Relaxed structures from a DFT study of these cases:
- H2 adsorbed on methylated amorphous SiO2 (a model of SiOCH), with 2.8 Si-CH3 and 1.4 OH per nm², carrying the product of Ru(chd)(CO)3 → Ru(chd)(CO)2* + CO
- the reaction Ru(chd)(CO)2* + H2 → Ru(chd)(CO)2(H2) (which leaves the surface) on methylated amorphous SiO2 (a model of SiOCH), with 2.8 Si-CH3 and 1.4 OH per nm², carrying the product of Ru(chd)(CO)3 → Ru(chd)(CO)2* + CO
- the reaction Ru(chd)(CO)2* + H2 → RuH(CO)2(chd·H)* (and then RuC8H10O2 leaves to the gas) on methylated amorphous SiO2 (a model of SiOCH), with 2.8 Si-CH3 and 1.4 OH per nm², carrying the product of Ru(chd)(CO)3 → Ru(chd)(CO)2* + CO
- the reaction Ru(chd)(CO)2* + H2 → Ru(chd)(CO)(H2)* + CO on methylated amorphous SiO2 (a model of SiOCH), with 2.8 Si-CH3 and 1.4 OH per nm², carrying the product of Ru(chd)(CO)3 → Ru(chd)(CO)2* + CO

They can include metastable forms and reference structures, such as a clean host or a free molecule. Learned potentials proposed many of the starting structures, and made any amorphous part.

A slab (C12H28O58RuSi29), relaxed in r2SCAN+rVV10 with the first 34 atoms held:
128
Lattice="12.0481 0 0 -0.1842 12.0409 0 0 0 30" pbc="T T F"
H 6.495 8.504 6
H 1.397 2.37 6.221
H 5.891 4.253 6.189
H 11.44 11.547 6.235
O 0.269 11.591 6.618
O 0.771 2.226 6.933
O 8.161 3.645 7.092
H 10.633 4.226 7.212
Si 6.606 3.958 7.436
Si 6.571 8.685 7.449
Si 0.771 0.764 7.654
O 7.192 10.182 7.744
H 2.94 4.14 7.884
Si 9.444 3.98 8.027
O 5.941 2.668 8.148
O 7.549 7.546 8.092
O 5.076 8.57 8.086
O 2.237 0.405 8.21
O 6.488 5.182 8.481
O 9.145 0.083 8.704
O 11.695 0.874 8.784
O 9.067 5.368 8.81
O 3.884 10.753 8.875
O 9.703 2.679 8.951
Si 7.654 6.183 8.968
Si 7.948 10.878 9.001
Si 3.326 0.06 9.346
Si 10.2 1.178 9.301
Si 4.285 9.267 9.312
O 8.806 9.659 9.647
O 2.968 8.441 9.835
O 6.863 11.426 10.101
O 5.329 9.28 10.562
O 2.308 11.819 10.685
Si 3.019 4.297 9.328
O 3.017 5.892 9.461
O 4.471 1.164 9.661
Si 5.366 2.513 9.667
O 4.387 3.746 9.99
O 1.807 3.588 10.142
O 7.312 6.456 10.52
Si 2.85 7.021 10.574
O 6.539 2.622 10.801
O 10.333 1.098 10.905
Si 9.2 9.483 11.215
O 1.403 6.779 11.273
O 11.729 3.282 11.533
O 10.676 10.029 11.5
O 4.134 7.03 11.578
Si 1.303 3.313 11.658
O 9.02 7.969 11.716
Si 7.09 11.47 11.716
Si 10.466 2.358 11.913
O 9.034 3.165 11.864
Si 4.968 8.399 11.916
Si 7.574 2.412 12.032
Si 7.677 7.091 11.955
Si 2.005 0.284 12.136
O 7.941 0.849 12.059
O 8.174 10.354 12.097
O 1.948 1.919 12.212
O 0.322 11.806 12.358
O 6.408 7.962 12.512
O 1.711 4.567 12.632
Si 1.174 6.112 12.742
O 5.861 11.274 12.743
Si 11.423 10.596 12.814
O 3.977 9.248 12.864
O 8.013 5.982 13.054
O 2.745 11.616 13.26
O 10.769 1.842 13.406
O 11.725 6.093 13.367
O 0.217 9.334 13.36
O 7.058 2.768 13.524
H 9.152 3.905 13.745
O 1.952 7.178 13.706
O 10.386 11.259 13.9
Si 3.362 10.278 13.957
Si 1.147 8.454 14.361
Si 5.967 11.251 14.414
Si 10.29 0.722 14.467
O 9.141 4.283 14.634
Si 8.511 5.797 14.597
H 7.104 9.134 14.604
O 8.765 1.058 14.825
H 8.284 10.424 14.803
O 6.218 0.736 14.917
Si 7.348 1.891 14.911
O 2.266 9.495 14.874
O 4.534 10.711 14.949
Si 11.335 6.431 14.952
O 9.754 6.797 14.968
C 7.268 10.121 15.039
O 0.135 7.767 15.418
H 6.22 5.64 15.462
O 11.258 0.896 15.786
H 11.293 4.133 15.764
C 7.139 6.141 15.765
H 6.949 7.216 15.778
H 11.555 1.792 15.969
H 0.851 4.871 15.994
H 10.447 9.699 16.037
C 11.822 5.04 16.056
H 7.166 10.05 16.124
H 6.351 3.542 16.409
C 7.174 2.831 16.471
H 8.08 3.364 16.749
H 0.647 10.528 16.732
H 7.384 5.84 16.784
H 11.581 5.261 17.098
C 10.608 9.904 17.09
H 6.934 2.112 17.255
C -0.141 10.362 17.461
H 8.803 8.959 17.752
C 8.612 11.986 17.861
Ru 10.478 11.992 17.871
H 10.241 7.979 17.95
C 9.854 9.002 18.047
O 7.472 11.828 17.993
C 10.874 1.565 18.812
C 0.012 10.813 18.786
H 0.941 11.238 19.147
O 10.985 2.546 19.413
C 9.994 9.497 19.497
C 10.828 10.762 19.554
H 9.012 9.703 19.928
H 10.455 8.73 20.131
H 10.851 11.241 20.528

A slab (C11H30O57RuSi29), relaxed in r2SCAN+rVV10 with the first 34 atoms held:
128
Lattice="12.0481 0 0 -0.1842 12.0409 0 0 0 30" pbc="T T F"
H 6.495 8.504 6
H 1.397 2.37 6.221
H 5.891 4.253 6.189
H 11.44 11.547 6.235
O 0.269 11.591 6.618
O 0.771 2.226 6.933
O 8.161 3.645 7.092
H 10.633 4.226 7.212
Si 6.606 3.958 7.436
Si 6.571 8.685 7.449
Si 0.771 0.764 7.654
O 7.192 10.182 7.744
H 2.94 4.14 7.884
Si 9.444 3.98 8.027
O 5.941 2.668 8.148
O 7.549 7.546 8.092
O 5.076 8.57 8.086
O 2.237 0.405 8.21
O 6.488 5.182 8.481
O 9.145 0.083 8.704
O 11.695 0.874 8.784
O 9.067 5.368 8.81
O 3.884 10.753 8.875
O 9.703 2.679 8.951
Si 7.654 6.183 8.968
Si 7.948 10.878 9.001
Si 3.326 0.06 9.346
Si 10.2 1.178 9.301
Si 4.285 9.267 9.312
O 8.806 9.659 9.647
O 2.968 8.441 9.835
O 6.863 11.426 10.101
O 5.329 9.28 10.562
O 2.308 11.819 10.685
Si 3.02 4.296 9.328
O 3.021 5.891 9.458
O 4.472 1.163 9.661
Si 5.366 2.513 9.667
O 4.386 3.744 9.991
O 1.806 3.591 10.143
O 7.31 6.457 10.519
Si 2.853 7.019 10.571
O 6.54 2.621 10.799
O 10.332 1.097 10.905
Si 9.2 9.483 11.215
O 1.405 6.777 11.267
O 11.729 3.277 11.539
O 10.676 10.029 11.499
O 4.136 7.029 11.577
Si 1.304 3.312 11.659
O 9.019 7.968 11.716
Si 7.089 11.469 11.716
Si 10.465 2.353 11.918
O 9.035 3.163 11.865
Si 4.968 8.399 11.916
Si 7.574 2.412 12.031
Si 7.676 7.091 11.954
Si 2.005 0.284 12.136
O 7.938 0.848 12.062
O 8.174 10.353 12.097
O 1.952 1.919 12.213
O 0.32 11.81 12.357
O 6.408 7.963 12.513
O 1.709 4.568 12.633
Si 1.173 6.114 12.736
O 5.859 11.27 12.742
Si 11.42 10.601 12.812
O 3.975 9.246 12.863
O 8.009 5.977 13.048
O 2.743 11.613 13.26
O 10.763 1.841 13.414
O 11.72 6.098 13.354
O 0.214 9.339 13.361
O 7.056 2.773 13.522
O 1.949 7.18 13.701
H 9.151 3.898 13.751
O 10.378 11.263 13.893
Si 3.361 10.276 13.956
Si 1.144 8.455 14.359
Si 5.965 11.252 14.413
Si 10.281 0.72 14.474
O 9.143 4.285 14.636
Si 8.508 5.796 14.591
H 7.102 9.138 14.627
O 8.757 1.063 14.832
H 8.284 10.429 14.801
O 6.207 0.74 14.909
Si 7.338 1.894 14.91
Si 11.33 6.433 14.937
O 2.266 9.492 14.873
O 4.533 10.708 14.949
O 9.75 6.799 14.957
C 7.269 10.131 15.047
O 0.132 7.763 15.412
H 6.222 5.621 15.462
H 11.367 4.109 15.669
O 11.244 0.882 15.799
C 7.135 6.14 15.757
H 6.929 7.213 15.754
H 11.522 1.78 15.997
H 0.86 4.928 16.038
C 11.82 5.032 16.03
H 10.524 9.789 15.964
H 7.173 10.079 16.133
H 6.295 3.513 16.406
C 7.149 2.838 16.465
H 8.035 3.41 16.727
H 7.384 5.858 16.781
H 0.756 10.495 16.786
C 10.657 9.934 17.032
H 11.493 5.204 17.057
H 6.949 2.113 17.254
C -0.075 10.331 17.466
H 8.859 8.897 17.559
H 10.316 7.941 17.753
C 9.897 8.945 17.898
Ru 10.514 11.91 17.873
C 8.66 12.022 17.867
O 7.508 11.902 17.964
H 11.31 1.371 18.564
C 0.016 10.702 18.815
H 10.651 1.117 19.077
H 0.928 11.109 19.237
C 9.97 9.361 19.376
C 10.796 10.627 19.521
H 8.969 9.551 19.769
H 10.401 8.562 19.992
H 10.783 11.057 20.52

A slab (C11H30O57RuSi29), relaxed in r2SCAN+rVV10 with the first 34 atoms held:
128
Lattice="12.0481 0 0 -0.1842 12.0409 0 0 0 30" pbc="T T F"
H 6.495 8.504 6
H 1.397 2.37 6.221
H 5.891 4.253 6.189
H 11.44 11.547 6.236
O 0.269 11.59 6.618
O 0.771 2.226 6.933
O 8.161 3.645 7.092
H 10.634 4.226 7.212
Si 6.606 3.958 7.436
Si 6.571 8.685 7.449
Si 0.771 0.764 7.654
O 7.192 10.182 7.744
H 2.94 4.14 7.884
Si 9.444 3.98 8.027
O 5.941 2.668 8.148
O 7.549 7.546 8.092
O 5.076 8.57 8.086
O 2.237 0.405 8.21
O 6.488 5.182 8.481
O 9.145 0.083 8.704
O 11.695 0.874 8.784
O 9.067 5.368 8.81
O 3.884 10.753 8.875
O 9.703 2.679 8.951
Si 7.654 6.183 8.968
Si 7.948 10.878 9.001
Si 3.326 0.06 9.347
Si 10.2 1.178 9.301
Si 4.285 9.267 9.312
O 8.806 9.659 9.647
O 2.968 8.441 9.835
O 6.863 11.426 10.101
O 5.329 9.28 10.562
O 2.308 11.819 10.685
Si 3.019 4.296 9.328
O 3.02 5.891 9.459
O 4.472 1.163 9.662
Si 5.367 2.513 9.668
O 4.385 3.744 9.991
O 1.806 3.591 10.143
O 7.311 6.457 10.519
Si 2.852 7.02 10.572
O 6.54 2.623 10.801
O 10.331 1.096 10.905
Si 9.199 9.483 11.215
O 1.405 6.777 11.268
O 11.729 3.277 11.537
O 10.675 10.03 11.501
O 4.135 7.029 11.577
Si 1.303 3.312 11.658
O 9.019 7.969 11.717
Si 7.088 11.469 11.716
Si 10.466 2.352 11.918
O 9.036 3.162 11.868
Si 4.968 8.399 11.916
Si 7.574 2.412 12.033
Si 7.676 7.091 11.954
Si 2.005 0.284 12.136
O 7.937 0.848 12.061
O 8.172 10.353 12.098
O 1.951 1.919 12.212
O 0.32 11.81 12.355
O 6.408 7.962 12.513
O 1.708 4.567 12.633
Si 1.172 6.113 12.737
O 5.858 11.271 12.742
Si 11.422 10.599 12.813
O 3.976 9.246 12.864
O 8.009 5.976 13.048
O 2.742 11.613 13.26
O 10.768 1.838 13.412
O 11.719 6.098 13.355
O 0.22 9.337 13.354
O 7.057 2.771 13.525
H 9.155 3.897 13.744
O 1.949 7.177 13.704
O 10.387 11.259 13.901
Si 3.36 10.277 13.957
Si 1.146 8.455 14.357
Si 5.965 11.251 14.413
Si 10.288 0.719 14.476
O 9.149 4.283 14.631
Si 8.509 5.792 14.59
H 7.107 9.137 14.613
O 8.762 1.06 14.824
H 8.284 10.432 14.81
O 6.213 0.737 14.913
Si 7.345 1.89 14.91
Si 11.329 6.436 14.938
O 2.266 9.492 14.874
O 4.532 10.71 14.949
O 9.748 6.798 14.959
C 7.267 10.127 15.043
O 0.129 7.768 15.41
H 6.227 5.594 15.466
H 11.343 4.121 15.7
H 6.915 7.196 15.748
O 11.25 0.892 15.799
C 7.134 6.126 15.757
H 11.53 1.791 15.991
H 0.86 4.915 16.015
C 11.823 5.04 16.035
H 10.401 9.708 15.982
H 7.162 10.064 16.128
H 6.297 3.478 16.439
C 7.168 2.823 16.473
H 8.046 3.414 16.72
H 7.388 5.852 16.781
H 0.647 10.379 16.775
C 10.538 9.879 17.045
H 11.529 5.233 17.069
H 7.002 2.089 17.263
C 11.865 10.251 17.463
H 8.716 8.904 17.612
H 10.148 7.917 17.826
Ru 10.462 11.881 17.835
C 9.757 8.936 17.944
C 8.606 11.955 17.882
O 7.463 11.815 18.036
H 10.528 1.422 18.607
H 11.363 1.198 18.7
C -0.074 10.652 18.803
H 0.852 11.042 19.208
C 9.847 9.393 19.409
C 10.708 10.639 19.516
H 8.853 9.621 19.8
H 10.257 8.599 20.046
H 10.711 11.102 20.501

A slab (C12H30O58RuSi29), relaxed in r2SCAN+rVV10 with the first 34 atoms held:
130
Lattice="12.0481 0 0 -0.1842 12.0409 0 0 0 30" pbc="T T F"
H 6.495 8.504 6
H 1.397 2.37 6.221
H 5.891 4.253 6.189
H 11.44 11.547 6.235
O 0.269 11.591 6.618
O 0.771 2.226 6.933
O 8.161 3.645 7.092
H 10.633 4.226 7.212
Si 6.606 3.958 7.436
Si 6.571 8.685 7.449
Si 0.771 0.764 7.654
O 7.192 10.182 7.744
H 2.94 4.14 7.884
Si 9.444 3.98 8.027
O 5.941 2.668 8.148
O 7.549 7.546 8.092
O 5.076 8.57 8.086
O 2.237 0.405 8.21
O 6.488 5.182 8.481
O 9.145 0.083 8.704
O 11.695 0.874 8.784
O 9.067 5.368 8.81
O 3.884 10.753 8.875
O 9.703 2.679 8.951
Si 7.654 6.183 8.968
Si 7.948 10.878 9.001
Si 3.326 0.06 9.346
Si 10.2 1.178 9.301
Si 4.285 9.267 9.312
O 8.806 9.659 9.647
O 2.968 8.441 9.835
O 6.863 11.426 10.101
O 5.329 9.28 10.562
O 2.308 11.819 10.685
Si 3.02 4.296 9.329
O 3.015 5.891 9.464
O 4.471 1.164 9.662
Si 5.368 2.513 9.668
O 4.388 3.746 9.99
O 1.809 3.585 10.145
O 7.311 6.458 10.52
Si 2.849 7.021 10.576
O 6.541 2.621 10.802
O 10.333 1.095 10.904
Si 9.198 9.483 11.214
O 1.403 6.78 11.276
O 11.732 3.275 11.538
O 10.676 10.032 11.492
O 4.133 7.031 11.58
Si 1.305 3.315 11.662
O 9.02 7.969 11.717
Si 7.09 11.47 11.717
Si 10.468 2.351 11.917
O 9.038 3.162 11.866
Si 4.968 8.4 11.916
Si 7.577 2.412 12.034
Si 7.676 7.091 11.956
Si 2.006 0.287 12.133
O 7.942 0.848 12.06
O 8.173 10.352 12.098
O 1.953 1.921 12.22
O 0.322 11.813 12.358
O 6.407 7.964 12.513
O 1.712 4.57 12.634
Si 1.172 6.114 12.746
O 5.86 11.276 12.744
Si 11.42 10.601 12.805
O 3.974 9.251 12.861
O 8.008 5.979 13.052
O 0.22 9.342 13.349
O 2.741 11.622 13.266
O 10.769 1.83 13.407
O 11.723 6.094 13.37
O 7.059 2.767 13.525
O 1.95 7.183 13.709
H 9.172 3.908 13.752
O 10.388 11.266 13.89
Si 3.359 10.278 13.956
Si 1.14 8.458 14.358
Si 5.962 11.258 14.415
Si 10.275 0.725 14.477
O 9.138 4.285 14.641
Si 8.509 5.797 14.597
H 7.09 9.139 14.634
O 8.751 1.044 14.835
H 8.279 10.427 14.792
O 6.204 0.744 14.918
Si 7.343 1.894 14.916
O 2.259 9.502 14.873
O 4.529 10.715 14.949
Si 11.329 6.433 14.956
O 9.748 6.803 14.96
C 7.265 10.134 15.048
O 0.121 7.781 15.411
H 6.22 5.626 15.466
H 2.116 1.066 15.655
O 11.151 0.956 15.843
H 0.051 1.097 15.758
H 11.377 4.114 15.768
C 7.135 6.139 15.763
H 6.933 7.213 15.767
H 10.39 9.725 16.044
H 0.866 4.958 16.067
C 11.825 5.059 16.071
H 7.177 10.086 16.135
H 1.938 1.098 16.38
H 6.343 3.538 16.418
C 7.173 2.834 16.475
H 8.078 3.373 16.743
H 0.612 10.507 16.718
H 7.385 5.85 16.785
H 11.522 5.266 17.1
C 10.566 9.918 17.097
H 6.944 2.114 17.262
C 11.874 10.358 17.454
H 8.763 8.982 17.776
H 10.194 7.987 17.94
C 8.604 12.015 17.922
Ru 10.471 12.001 17.91
C 9.819 9.012 18.056
O 7.464 11.865 18.058
C 0.006 10.791 18.784
C 10.893 1.565 18.862
H 0.947 11.192 19.137
O 11.017 2.538 19.469
C 9.985 9.487 19.509
C 10.833 10.743 19.569
H 9.011 9.7 19.956
H 10.446 8.707 20.126
H 10.878 11.207 20.55

A slab (C12H30O58RuSi29), relaxed in r2SCAN+rVV10 with the first 34 atoms held:
130
Lattice="12.0481 0 0 -0.1842 12.0409 0 0 0 30" pbc="T T F"
H 6.495 8.504 6
H 1.397 2.37 6.221
H 5.891 4.253 6.189
H 11.44 11.547 6.235
O 0.269 11.591 6.618
O 0.771 2.226 6.933
O 8.161 3.645 7.092
H 10.633 4.226 7.212
Si 6.606 3.958 7.436
Si 6.571 8.685 7.449
Si 0.771 0.764 7.654
O 7.192 10.182 7.744
H 2.94 4.14 7.884
Si 9.444 3.98 8.027
O 5.941 2.668 8.148
O 7.549 7.546 8.092
O 5.076 8.57 8.086
O 2.237 0.405 8.21
O 6.488 5.182 8.481
O 9.145 0.083 8.704
O 11.695 0.874 8.784
O 9.067 5.368 8.81
O 3.884 10.753 8.875
O 9.703 2.679 8.951
Si 7.654 6.183 8.968
Si 7.948 10.878 9.001
Si 3.326 0.06 9.346
Si 10.2 1.178 9.301
Si 4.285 9.267 9.312
O 8.806 9.659 9.647
O 2.968 8.441 9.835
O 6.863 11.426 10.101
O 5.329 9.28 10.562
O 2.308 11.819 10.685
Si 3.021 4.297 9.328
O 3.017 5.892 9.462
O 4.471 1.165 9.661
Si 5.367 2.513 9.668
O 4.388 3.746 9.99
O 1.81 3.587 10.144
O 7.311 6.456 10.52
Si 2.851 7.021 10.575
O 6.54 2.621 10.801
O 10.334 1.098 10.904
Si 9.2 9.482 11.214
O 1.405 6.777 11.275
O 11.73 3.283 11.532
O 10.679 10.026 11.495
O 4.135 7.031 11.579
Si 1.304 3.314 11.659
O 9.02 7.968 11.716
Si 7.092 11.47 11.716
Si 10.467 2.358 11.912
O 9.036 3.166 11.862
Si 4.969 8.4 11.917
Si 7.577 2.412 12.032
Si 7.677 7.091 11.955
Si 2.004 0.283 12.136
O 7.943 0.849 12.059
O 8.175 10.353 12.097
O 1.947 1.919 12.218
O 0.321 11.806 12.358
O 6.408 7.963 12.513
O 1.711 4.566 12.636
Si 1.175 6.112 12.745
O 5.863 11.274 12.744
Si 11.421 10.595 12.81
O 3.978 9.25 12.864
O 8.011 5.98 13.053
O 2.744 11.617 13.261
O 10.772 1.843 13.404
O 11.725 6.092 13.369
O 0.217 9.336 13.358
O 7.063 2.769 13.525
H 9.159 3.906 13.742
O 1.952 7.179 13.708
O 10.377 11.258 13.887
Si 3.362 10.279 13.958
Si 1.146 8.456 14.362
Si 5.968 11.253 14.416
Si 10.291 0.721 14.462
O 9.148 4.285 14.631
Si 8.512 5.796 14.596
H 7.104 9.136 14.621
O 8.769 1.055 14.827
H 8.285 10.427 14.805
O 6.219 0.739 14.918
Si 7.353 1.892 14.913
O 2.266 9.497 14.873
O 4.534 10.715 14.95
Si 11.333 6.433 14.953
O 9.752 6.8 14.965
C 7.269 10.127 15.047
H 2.08 2.048 15.225
O 0.132 7.771 15.417
H 6.226 5.615 15.466
H 11.343 4.121 15.738
O 11.266 0.888 15.774
C 7.139 6.132 15.763
H 6.933 7.205 15.766
H 11.695 1.741 15.884
H 2.056 2.03 15.968
H 0.859 4.92 16.043
C 11.821 5.046 16.061
H 10.486 9.723 16.052
H 7.17 10.066 16.132
H 6.335 3.517 16.423
C 7.18 2.83 16.473
H 8.075 3.388 16.736
H 0.69 10.548 16.739
H 7.389 5.844 16.785
H 11.528 5.242 17.094
C 10.649 9.934 17.103
H 6.971 2.105 17.26
C -0.098 10.39 17.469
H 8.841 9.002 17.773
C 8.659 12.019 17.876
Ru 10.524 12.026 17.869
H 10.274 8.015 17.976
O 7.521 11.859 18.022
C 9.893 9.04 18.067
C 10.924 1.609 18.792
C 0.058 10.85 18.792
H 0.988 11.274 19.148
O 11.034 2.597 19.381
C 10.037 9.544 19.513
C 10.874 10.808 19.561
H 9.056 9.756 19.945
H 10.497 8.78 20.15
H 10.899 11.295 20.531

A slab (C12H28O58RuSi29), relaxed in r2SCAN+rVV10 with the first 34 atoms held:
128
Lattice="12.0481 0 0 -0.1842 12.0409 0 0 0 30" pbc="T T F"
H 6.495 8.504 6
H 1.397 2.37 6.221
H 5.891 4.253 6.189
H 11.44 11.547 6.236
O 0.269 11.59 6.618
O 0.771 2.226 6.933
O 8.161 3.645 7.092
H 10.634 4.226 7.212
Si 6.606 3.958 7.436
Si 6.571 8.685 7.449
Si 0.771 0.764 7.654
O 7.192 10.182 7.744
H 2.94 4.14 7.884
Si 9.444 3.98 8.027
O 5.941 2.668 8.148
O 7.549 7.546 8.092
O 5.076 8.57 8.086
O 2.237 0.405 8.21
O 6.488 5.182 8.481
O 9.145 0.083 8.704
O 11.695 0.874 8.784
O 9.067 5.368 8.81
O 3.884 10.753 8.875
O 9.703 2.679 8.951
Si 7.654 6.183 8.968
Si 7.948 10.878 9
Si 3.326 0.06 9.346
Si 10.2 1.178 9.301
Si 4.285 9.267 9.312
O 8.806 9.659 9.647
O 2.968 8.441 9.835
O 6.863 11.426 10.101
O 5.329 9.28 10.562
O 2.308 11.819 10.685
Si 3.019 4.297 9.328
O 3.018 5.892 9.46
O 4.471 1.164 9.661
Si 5.366 2.513 9.668
O 4.386 3.745 9.991
O 1.806 3.589 10.142
O 7.313 6.456 10.52
Si 2.851 7.02 10.573
O 6.539 2.622 10.801
O 10.332 1.098 10.905
Si 9.199 9.483 11.215
O 1.404 6.778 11.271
O 11.728 3.281 11.533
O 10.676 10.03 11.5
O 4.135 7.029 11.578
Si 1.303 3.313 11.658
O 9.02 7.969 11.717
Si 7.089 11.47 11.716
Si 10.466 2.357 11.914
O 9.034 3.165 11.864
Si 4.968 8.399 11.916
Si 7.574 2.412 12.032
Si 7.677 7.091 11.955
Si 2.005 0.284 12.136
O 7.94 0.849 12.06
O 8.174 10.354 12.098
O 1.948 1.919 12.212
O 0.321 11.807 12.357
O 6.408 7.962 12.513
O 1.709 4.567 12.632
Si 1.174 6.113 12.74
O 5.86 11.273 12.742
Si 11.423 10.597 12.813
O 3.977 9.247 12.864
O 8.012 5.98 13.052
O 2.744 11.615 13.26
O 10.769 1.841 13.407
O 11.723 6.096 13.362
O 0.217 9.335 13.358
O 7.058 2.769 13.524
H 9.154 3.903 13.744
O 1.952 7.178 13.706
O 10.386 11.259 13.9
Si 3.361 10.278 13.957
Si 1.147 8.453 14.36
Si 5.966 11.25 14.414
Si 10.29 0.721 14.467
O 9.145 4.283 14.633
Si 8.511 5.795 14.595
H 7.105 9.135 14.607
O 8.766 1.06 14.826
H 8.284 10.427 14.803
O 6.218 0.736 14.916
Si 7.348 1.892 14.911
Si 11.333 6.431 14.947
O 2.266 9.494 14.874
O 4.533 10.711 14.949
O 9.752 6.797 14.966
C 7.268 10.123 15.04
O 0.132 7.767 15.416
H 6.225 5.616 15.465
H 11.348 4.115 15.698
O 11.258 0.89 15.788
C 7.137 6.134 15.762
H 6.931 7.206 15.763
H 11.534 1.789 15.989
H 0.861 4.91 16.028
C 11.823 5.034 16.042
H 10.414 9.681 16.039
H 7.167 10.054 16.125
H 6.324 3.513 16.421
C 7.171 2.829 16.472
H 8.063 3.39 16.736
H 0.622 10.496 16.726
H 7.387 5.848 16.784
H 11.522 5.213 17.076
C 10.58 9.886 17.091
H 6.964 2.103 17.259
C 11.884 10.334 17.457
H 8.771 8.955 17.76
C 8.602 11.982 17.869
Ru 10.468 11.975 17.871
H 10.202 7.964 17.955
O 7.463 11.832 18.017
C 9.823 8.99 18.052
C 10.869 1.544 18.82
C -0.002 10.786 18.782
H 0.93 11.204 19.138
O 10.974 2.52 19.428
C 9.971 9.486 19.5
C 10.815 10.745 19.553
H 8.992 9.7 19.934
H 10.429 8.716 20.133
H 10.844 11.226 20.526

A slab (C4H20O56Si29), relaxed in r2SCAN+rVV10 with the first 34 atoms held:
109
Lattice="12.0481 0 0 -0.1842 12.0409 0 0 0 30" pbc="T T F"
H 6.495 8.504 6
H 1.397 2.37 6.221
H 5.891 4.253 6.189
H 11.44 11.547 6.235
O 0.269 11.591 6.618
O 0.771 2.226 6.933
O 8.161 3.645 7.092
H 10.633 4.226 7.212
Si 6.606 3.958 7.436
Si 6.571 8.685 7.449
Si 0.771 0.764 7.654
O 7.192 10.182 7.744
H 2.94 4.14 7.884
Si 9.444 3.98 8.027
O 5.941 2.668 8.148
O 7.549 7.546 8.092
O 5.076 8.57 8.086
O 2.237 0.405 8.21
O 6.488 5.182 8.481
O 9.145 0.083 8.704
O 11.695 0.874 8.784
O 9.067 5.368 8.81
O 3.884 10.753 8.875
O 9.703 2.679 8.951
Si 7.654 6.183 8.968
Si 7.948 10.878 9.001
Si 3.326 0.06 9.346
Si 10.2 1.178 9.301
Si 4.285 9.267 9.312
O 8.806 9.659 9.647
O 2.968 8.441 9.835
O 6.863 11.426 10.101
O 5.329 9.28 10.562
O 2.308 11.819 10.685
Si 3.015 4.298 9.331
O 3.014 5.893 9.467
O 4.473 1.163 9.66
Si 5.366 2.514 9.668
O 4.384 3.744 9.99
O 1.801 3.6 10.151
O 7.305 6.463 10.516
Si 2.851 7.023 10.579
O 6.536 2.623 10.807
O 10.321 1.086 10.904
Si 9.204 9.48 11.212
O 1.409 6.792 11.286
O 11.726 3.257 11.542
O 10.682 10.025 11.479
O 4.136 7.032 11.582
Si 1.298 3.314 11.667
O 9.018 7.967 11.72
Si 7.092 11.466 11.714
Si 10.464 2.333 11.926
O 9.038 3.156 11.866
Si 4.968 8.402 11.919
Si 7.577 2.413 12.035
Si 7.673 7.091 11.952
Si 2.005 0.292 12.134
O 7.929 0.846 12.072
O 8.179 10.353 12.095
O 1.966 1.928 12.214
O 0.313 11.832 12.333
O 6.409 7.964 12.517
O 1.68 4.576 12.644
Si 1.154 6.124 12.749
O 5.861 11.259 12.739
Si 11.433 10.605 12.786
O 3.974 9.246 12.869
O 8.002 5.96 13.033
O 11.69 6.134 13.344
O 0.267 9.355 13.297
O 2.736 11.613 13.26
O 10.75 1.82 13.418
O 7.07 2.768 13.535
O 1.925 7.171 13.74
H 9.208 3.881 13.76
O 10.391 11.241 13.873
Si 3.351 10.277 13.96
Si 1.131 8.477 14.354
Si 5.962 11.243 14.405
Si 10.311 0.69 14.494
O 9.162 4.278 14.639
Si 8.496 5.773 14.575
H 7.064 9.117 14.713
H 8.278 10.386 14.716
O 6.222 0.728 14.915
O 8.777 1.038 14.858
Si 7.364 1.872 14.905
Si 11.297 6.479 14.926
O 2.264 9.494 14.883
O 4.531 10.711 14.948
O 9.707 6.806 14.956
C 7.275 10.133 15.048
H 6.226 5.462 15.433
O 0.058 7.843 15.386
H 11.543 4.14 15.595
C 7.092 6.059 15.722
H 6.803 7.111 15.679
O 11.248 0.757 15.813
C 11.831 5.1 16.024
H 0.868 5.123 16.146
H 7.25 10.147 16.141
H 11.133 1.501 16.405
C 7.191 2.778 16.489
H 6.26 3.344 16.522
H 8.021 3.447 16.696
H 7.346 5.829 16.757
H 11.382 5.188 17.015
H 7.14 2.023 17.278
